Relaxed structures from a DFT study of the gas-phase reaction Al(CH3CH(CH3)O)(CH3)2 + Si(OH)(NH2)3 → Al(CH3CH(CH3)O)(OSi(NH2)3)(CH3) + CH4; second reactant: a molecular model of a silanol on nitride, surface modeled: silicon nitride

They can include metastable forms and fragments. Learned potentials proposed many of the starting structures.

A free molecule (7 H, 3 N, 1 O and 1 Si atoms, singlet), relaxed in ωB97X-D3(BJ):
12
pbc="F F F"
N 0.053 1.309 0.969
H -0.611 2.025 0.715
H 0.912 1.719 1.301
Si 0.111 -0.146 0.046
N 0.78 -0.215 -1.524
H 0.37 0.279 -2.299
H 1.759 -0.409 -1.658
N -1.539 -0.555 -0.134
H -2.191 -0.431 0.623
H -1.809 -1.304 -0.752
O 1.133 -1.147 0.878
H 1.032 -1.125 1.834

A free molecule (1 Al, 4 C, 16 H, 3 N, 2 O and 1 Si atoms, singlet), relaxed in ωB97X-D3(BJ):
27
pbc="F F F"
Al -0.227 0.738 -0.953
C -0.165 1.809 -2.58
H -0.795 2.711 -2.502
H 0.86 2.138 -2.826
H -0.534 1.238 -3.449
C -1.575 -1.006 1.687
H -2.091 -1.792 2.263
H -0.565 -1.374 1.44
H -1.49 -0.113 2.328
C -2.333 -0.666 0.402
H -3.367 -0.384 0.682
C -2.403 -1.87 -0.536
H -2.952 -1.605 -1.452
H -1.385 -2.187 -0.819
H -2.912 -2.724 -0.06
O -1.76 0.44 -0.248
N 3.498 0.475 -0.334
H 3.683 0.388 -1.319
H 4.299 0.745 0.211
Si 1.969 0.131 0.311
N 2.196 -0.502 1.88
H 1.407 -0.644 2.492
H 2.882 -1.231 2.008
N 0.927 1.618 0.495
H 0.445 1.732 1.38
H 1.39 2.491 0.272
O 0.997 -0.557 -0.77

The reactants' complex (1 Al, 5 C, 20 H, 3 N, 2 O and 1 Si atoms, singlet), relaxed in ωB97X-D3(BJ):
32
pbc="F F F"
Al -0.036 0.46 -1.048
C -0.951 1.915 -2.006
H -1.832 1.543 -2.559
H -1.318 2.708 -1.33
H -0.299 2.401 -2.755
C 0.848 -0.944 -2.117
H 0.189 -1.257 -2.946
H 1.791 -0.612 -2.588
H 1.062 -1.859 -1.537
C -2.669 -0.906 1.801
H -2.116 -1.825 2.054
H -3.748 -1.117 1.873
H -2.415 -0.136 2.545
C -2.292 -0.436 0.4
H -2.872 0.481 0.17
C -2.619 -1.485 -0.663
H -3.691 -1.739 -0.657
H -2.037 -2.402 -0.48
H -2.368 -1.116 -1.672
O -0.912 -0.12 0.375
N 3.265 1.246 2.306
H 2.984 1.519 3.233
H 4.229 1.441 2.098
Si 2.235 0.377 1.279
N 1.443 1.371 -0.009
H 0.995 2.184 0.411
H 2.135 1.725 -0.665
N 3.193 -0.666 0.333
H 2.8 -1.102 -0.488
H 3.857 -1.273 0.79
O 0.995 -0.134 2.185
H 0.152 -0.244 1.669
